Relaxed structures from a DFT study of these cases:
- the reaction MgCl2* + CO(g) → MgCl2(CO)* at a top Mg atom (originally bonded to 5 O) on bare MgO(100)
- the reaction MgCl2(CO)* + 2 H* (on O) → Mg vacancy holding 2 H + MgCl2(CO)(g) at a top Mg atom (originally bonded to 5 O) on bare MgO(100)
- the reaction Mg* + 2 HCl(g) + CO(g) → Mg vacancy holding 2 H + MgCl2(CO)(g) at a top Mg atom (originally bonded to 5 O) on bare MgO(100)
- the etch reaction MgO(s) + 2 HCl(g) + CO(g) → MgCl2(CO)(g) + H2O(g) of bulk MgO (Fm-3m)
- a top Mg atom (originally bonded to 5 O) carrying 2 Cl (the surface has 2 H on its O atoms) on bare MgO(100)
- a top Mg atom (originally bonded to 5 O) carrying 2 Cl and 1 CO (the surface has 2 H on its O atoms) on bare MgO(100)

They can include metastable forms and reference structures, such as a clean host or a free molecule. Learned potentials proposed many of the starting structures, and made any amorphous part.

A slab (Cl2H2Mg48O48), relaxed in r2SCAN+rVV10 with the first 32 atoms held:
100
Lattice="11.8655 0 0 0 11.8655 0 0 0 25" pbc="T T F"
O 1.464 1.476 6
O 4.431 1.476 6
O 7.397 1.476 6
O 10.364 1.476 6
Mg 2.948 2.96 6.04
Mg 5.915 2.96 6.04
Mg 8.881 2.96 6.04
Mg 11.847 2.96 6.04
O 1.464 4.442 6
O 4.431 4.442 6
O 7.397 4.442 6
O 10.364 4.442 6
Mg 2.948 5.926 6.04
Mg 5.915 5.926 6.04
Mg 8.881 5.926 6.04
Mg 11.847 5.926 6.04
O 1.464 7.408 6
O 4.431 7.408 6
O 7.397 7.408 6
O 10.364 7.408 6
Mg 2.948 8.892 6.04
Mg 5.915 8.892 6.04
Mg 8.881 8.892 6.04
Mg 11.847 8.892 6.04
O 1.464 10.375 6
O 4.431 10.375 6
O 7.397 10.375 6
O 10.364 10.375 6
Mg 2.948 11.859 6.04
Mg 5.915 11.859 6.04
Mg 8.881 11.859 6.04
Mg 11.847 11.859 6.04
O 2.949 0 8.129
O 8.879 0 8.129
Mg 1.469 1.464 8.113
Mg 10.36 1.465 8.114
O 2.957 2.973 8.147
O 5.914 2.978 8.054
O 8.872 2.973 8.147
O 11.847 2.962 8.117
Mg 1.467 4.443 8.117
Mg 4.467 4.398 8.109
Mg 7.361 4.398 8.108
Mg 10.362 4.443 8.117
O 2.959 5.916 8.137
O 8.87 5.916 8.137
O 11.847 5.93 8.118
Mg 1.456 7.421 8.106
Mg 4.419 7.416 8.107
Mg 7.409 7.416 8.107
Mg 10.373 7.421 8.106
O 2.936 8.883 8.107
O 5.914 8.874 8.106
O 8.892 8.884 8.107
O 11.847 8.896 8.114
Mg 1.466 10.382 8.118
Mg 4.425 10.381 8.11
Mg 7.404 10.381 8.11
Mg 10.362 10.382 8.118
O 11.847 11.856 8.114
Mg 4.484 1.505 8.19
Mg 7.345 1.505 8.19
O 5.914 5.909 8.157
O 5.914 11.851 8.159
O 1.444 1.471 10.229
O 10.384 1.471 10.229
Mg 2.883 2.906 10.188
Mg 8.945 2.907 10.188
Mg 11.847 2.956 10.197
O 1.458 4.448 10.238
O 10.371 4.448 10.238
Mg 11.847 5.926 10.198
Mg 2.863 6.005 10.197
Mg 8.966 6.005 10.197
Mg 5.914 6.061 10.177
O 1.447 7.427 10.232
O 4.419 7.419 10.229
O 7.409 7.419 10.229
O 10.382 7.427 10.232
Mg 2.942 8.909 10.192
Mg 5.915 8.888 10.192
Mg 8.886 8.909 10.192
Mg 11.847 8.909 10.201
O 4.407 10.322 10.182
O 7.421 10.322 10.182
O 1.46 10.376 10.235
O 10.369 10.376 10.235
Mg 2.946 11.838 10.228
Mg 8.882 11.837 10.228
Mg 11.847 11.859 10.2
O 4.371 1.47 10.307
O 7.458 1.469 10.308
O 4.31 4.572 10.325
O 7.519 4.571 10.325
Mg 5.914 11.657 10.28
H 4.675 4.33 11.199
H 7.155 4.331 11.2
Mg 5.915 2.077 11.398
Cl 5.918 0.143 12.77
Cl 5.914 3.978 12.808

A slab (CCl2H2Mg48O49), relaxed in r2SCAN+rVV10 with the first 32 atoms held:
102
Lattice="11.8655 0 0 0 11.8655 0 0 0 25" pbc="T T F"
O 1.464 1.476 6
O 4.431 1.476 6
O 7.397 1.476 6
O 10.364 1.476 6
Mg 2.948 2.96 6.04
Mg 5.915 2.96 6.04
Mg 8.881 2.96 6.04
Mg 11.847 2.96 6.04
O 1.464 4.442 6
O 4.431 4.442 6
O 7.397 4.442 6
O 10.364 4.442 6
Mg 2.948 5.926 6.04
Mg 5.915 5.926 6.04
Mg 8.881 5.926 6.04
Mg 11.847 5.926 6.04
O 1.464 7.408 6
O 4.431 7.408 6
O 7.397 7.408 6
O 10.364 7.408 6
Mg 2.948 8.892 6.04
Mg 5.915 8.892 6.04
Mg 8.881 8.892 6.04
Mg 11.847 8.892 6.04
O 1.464 10.375 6
O 4.431 10.375 6
O 7.397 10.375 6
O 10.364 10.375 6
Mg 2.948 11.859 6.04
Mg 5.915 11.859 6.04
Mg 8.881 11.859 6.04
Mg 11.847 11.859 6.04
O 5.926 0.006 8.145
O 8.876 0.012 8.136
Mg 1.475 1.477 8.118
Mg 4.424 1.462 8.129
Mg 7.385 1.462 8.093
Mg 10.378 1.465 8.114
O 2.946 2.959 8.115
O 11.84 2.959 8.119
Mg 1.475 4.441 8.118
Mg 4.424 4.456 8.129
Mg 7.385 4.457 8.093
Mg 10.378 4.453 8.114
O 2.942 5.931 8.111
O 5.926 5.912 8.145
O 8.876 5.907 8.136
O 11.844 5.927 8.113
Mg 1.468 7.412 8.114
Mg 4.43 7.41 8.125
Mg 7.383 7.406 8.131
Mg 10.371 7.418 8.111
O 2.94 8.892 8.108
O 5.91 8.892 8.115
O 8.887 8.892 8.11
O 11.847 8.892 8.111
Mg 1.468 10.372 8.114
Mg 4.43 10.374 8.125
Mg 7.383 10.378 8.131
Mg 10.371 10.365 8.111
O 2.942 11.853 8.111
O 11.844 11.857 8.113
O 5.948 2.959 8.156
O 8.865 2.959 8.151
O 1.458 1.468 10.226
O 4.419 1.466 10.184
O 10.383 1.461 10.237
Mg 0.024 2.959 10.199
Mg 5.769 2.959 10.212
Mg 9.036 2.959 10.194
O 1.457 4.451 10.226
O 4.419 4.453 10.185
O 10.383 4.458 10.237
Mg 0.001 5.934 10.199
Mg 2.934 5.93 10.198
Mg 8.939 6.005 10.206
O 1.457 7.41 10.227
O 4.396 7.438 10.218
O 7.409 7.408 10.201
O 10.378 7.421 10.226
Mg 2.936 8.892 10.202
Mg 5.912 8.892 10.209
Mg 8.873 8.892 10.199
Mg 11.854 8.892 10.2
O 4.396 10.346 10.218
O 1.457 10.374 10.227
O 7.409 10.376 10.201
O 10.378 10.363 10.226
Mg 0.001 11.85 10.199
Mg 8.939 11.779 10.206
Mg 2.934 11.854 10.198
O 7.49 1.557 10.322
Mg 2.93 2.959 10.268
O 7.49 4.361 10.323
Mg 5.812 6.032 10.387
Mg 5.812 11.752 10.386
H 7.255 1.344 11.282
H 7.255 4.575 11.283
Cl 6.312 0.519 12.714
C 3.243 2.951 12.676
Cl 6.314 5.403 12.714
O 3.469 2.947 13.776

A slab (CCl2H2Mg48O49), relaxed in r2SCAN+rVV10 with the first 32 atoms held:
102
Lattice="11.8655 0 0 0 11.8655 0 0 0 25" pbc="T T F"
O 1.464 1.476 6
O 4.431 1.476 6
O 7.397 1.476 6
O 10.364 1.476 6
Mg 2.948 2.96 6.04
Mg 5.915 2.96 6.04
Mg 8.881 2.96 6.04
Mg 11.847 2.96 6.04
O 1.464 4.442 6
O 4.431 4.442 6
O 7.397 4.442 6
O 10.364 4.442 6
Mg 2.948 5.926 6.04
Mg 5.915 5.926 6.04
Mg 8.881 5.926 6.04
Mg 11.847 5.926 6.04
O 1.464 7.408 6
O 4.431 7.408 6
O 7.397 7.408 6
O 10.364 7.408 6
Mg 2.948 8.892 6.04
Mg 5.915 8.892 6.04
Mg 8.881 8.892 6.04
Mg 11.847 8.892 6.04
O 1.464 10.375 6
O 4.431 10.375 6
O 7.397 10.375 6
O 10.364 10.375 6
Mg 2.948 11.859 6.04
Mg 5.915 11.859 6.04
Mg 8.881 11.859 6.04
Mg 11.847 11.859 6.04
O 2.955 0.005 8.139
Mg 1.469 1.462 8.118
Mg 10.351 1.467 8.129
O 2.957 2.968 8.149
O 5.899 2.994 8.07
O 11.851 2.96 8.128
Mg 1.462 4.436 8.118
Mg 4.445 4.43 8.052
Mg 7.369 4.4 8.119
Mg 10.351 4.431 8.136
O 2.956 5.916 8.127
O 5.913 5.923 8.132
O 8.875 5.919 8.131
O 11.852 5.922 8.125
Mg 1.456 7.418 8.107
Mg 4.425 7.42 8.101
Mg 7.411 7.418 8.102
Mg 10.374 7.416 8.106
O 2.939 8.88 8.108
O 5.912 8.875 8.106
O 8.896 8.882 8.103
O 11.851 8.892 8.115
Mg 1.469 10.381 8.122
Mg 4.427 10.38 8.107
Mg 7.407 10.38 8.106
Mg 10.365 10.379 8.116
O 5.909 11.851 8.144
O 8.885 11.857 8.124
O 11.852 11.856 8.118
Mg 4.488 1.507 8.192
Mg 7.349 1.505 8.204
O 8.865 2.965 8.176
H 5.069 3.752 10.11
O 1.459 1.466 10.243
O 10.389 1.456 10.241
Mg 2.892 2.893 10.205
Mg 11.842 2.948 10.209
O 10.371 4.445 10.248
Mg 11.85 5.924 10.205
Mg 2.888 5.978 10.177
Mg 8.96 6.001 10.192
Mg 5.924 6.058 10.162
O 1.458 7.412 10.23
O 4.414 7.385 10.235
O 7.409 7.432 10.223
O 10.385 7.422 10.23
Mg 2.943 8.9 10.192
Mg 5.923 8.894 10.192
Mg 8.887 8.903 10.188
Mg 11.849 8.901 10.201
O 4.412 10.318 10.174
O 7.422 10.315 10.175
O 1.466 10.37 10.24
O 10.374 10.365 10.233
Mg 5.924 11.678 10.249
Mg 2.964 11.833 10.237
Mg 8.885 11.815 10.222
Mg 11.85 11.85 10.207
O 7.431 1.388 10.287
Mg 8.928 2.87 10.306
O 1.5 4.444 10.255
O 4.45 4.484 10.269
O 7.426 4.637 10.268
O 4.428 1.496 10.351
H 7.353 4.299 11.19
Mg 6.056 1.983 11.606
Cl 7.726 3.286 12.824
Cl 5.825 11.836 12.811
C 4.535 2.929 13.16
O 3.837 3.223 13.991

A slab (CCl2H2Mg48O49), relaxed in r2SCAN+rVV10 with the first 32 atoms held:
102
Lattice="11.8655 0 0 0 11.8655 0 0 0 25" pbc="T T F"
O 1.464 1.476 6
O 4.431 1.476 6
O 7.397 1.476 6
O 10.364 1.476 6
Mg 2.948 2.96 6.04
Mg 5.915 2.96 6.04
Mg 8.881 2.96 6.04
Mg 11.847 2.96 6.04
O 1.464 4.442 6
O 4.431 4.442 6
O 7.397 4.442 6
O 10.364 4.442 6
Mg 2.948 5.926 6.04
Mg 5.915 5.926 6.04
Mg 8.881 5.926 6.04
Mg 11.847 5.926 6.04
O 1.464 7.408 6
O 4.431 7.408 6
O 7.397 7.408 6
O 10.364 7.408 6
Mg 2.948 8.892 6.04
Mg 5.915 8.892 6.04
Mg 8.881 8.892 6.04
Mg 11.847 8.892 6.04
O 1.464 10.375 6
O 4.431 10.375 6
O 7.397 10.375 6
O 10.364 10.375 6
Mg 2.948 11.859 6.04
Mg 5.915 11.859 6.04
Mg 8.881 11.859 6.04
Mg 11.847 11.859 6.04
Mg 7.386 1.472 8.046
Mg 1.462 1.463 8.096
Mg 10.37 1.468 8.101
O 5.949 2.948 8.074
O 2.929 2.961 8.1
O 8.889 2.973 8.124
O 11.84 2.958 8.11
Mg 7.361 4.414 8.117
Mg 1.463 4.458 8.094
Mg 10.37 4.456 8.102
O 2.947 5.924 8.128
O 8.872 5.918 8.138
O 11.842 5.936 8.11
Mg 1.471 7.415 8.117
Mg 4.427 7.401 8.134
Mg 7.384 7.4 8.145
Mg 10.368 7.421 8.109
O 2.945 8.895 8.123
O 5.912 8.891 8.133
O 8.876 8.894 8.127
O 11.847 8.895 8.115
Mg 1.471 10.375 8.117
Mg 4.434 10.393 8.137
Mg 7.376 10.388 8.141
Mg 10.364 10.368 8.11
O 2.943 11.862 8.128
O 8.882 11.862 8.12
O 11.84 11.855 8.113
O 5.915 0.006 8.16
Mg 4.473 1.508 8.176
Mg 4.47 4.397 8.185
O 5.918 5.902 8.189
H 6.773 2.166 9.985
O 7.482 1.524 10.147
Mg 2.824 2.964 10.103
O 1.417 1.477 10.221
O 10.354 1.462 10.233
Mg 9.021 2.963 10.164
Mg 11.849 2.965 10.186
O 1.428 4.446 10.217
O 10.397 4.455 10.227
Mg 2.915 5.93 10.214
Mg 11.859 5.934 10.191
Mg 8.955 6.009 10.2
O 1.455 7.412 10.238
O 4.407 7.423 10.247
O 10.379 7.43 10.234
Mg 2.943 8.898 10.211
Mg 5.906 8.902 10.22
Mg 8.873 8.905 10.212
Mg 11.852 8.899 10.2
O 1.453 10.378 10.237
O 10.368 10.373 10.23
Mg 8.918 11.806 10.189
Mg 2.919 11.859 10.21
Mg 11.846 11.853 10.193
O 4.321 1.516 10.27
O 4.321 4.422 10.3
O 7.593 4.466 10.319
Mg 5.823 5.968 10.341
O 7.398 7.411 10.256
O 4.412 10.375 10.251
O 7.403 10.406 10.257
Mg 5.843 11.841 10.417
H 7.261 4.409 11.242
Mg 5.082 2.951 11.504
Cl 5.917 1.042 12.793
Cl 6.049 4.818 12.798
C 3.241 2.878 13.033
O 2.587 2.782 13.941
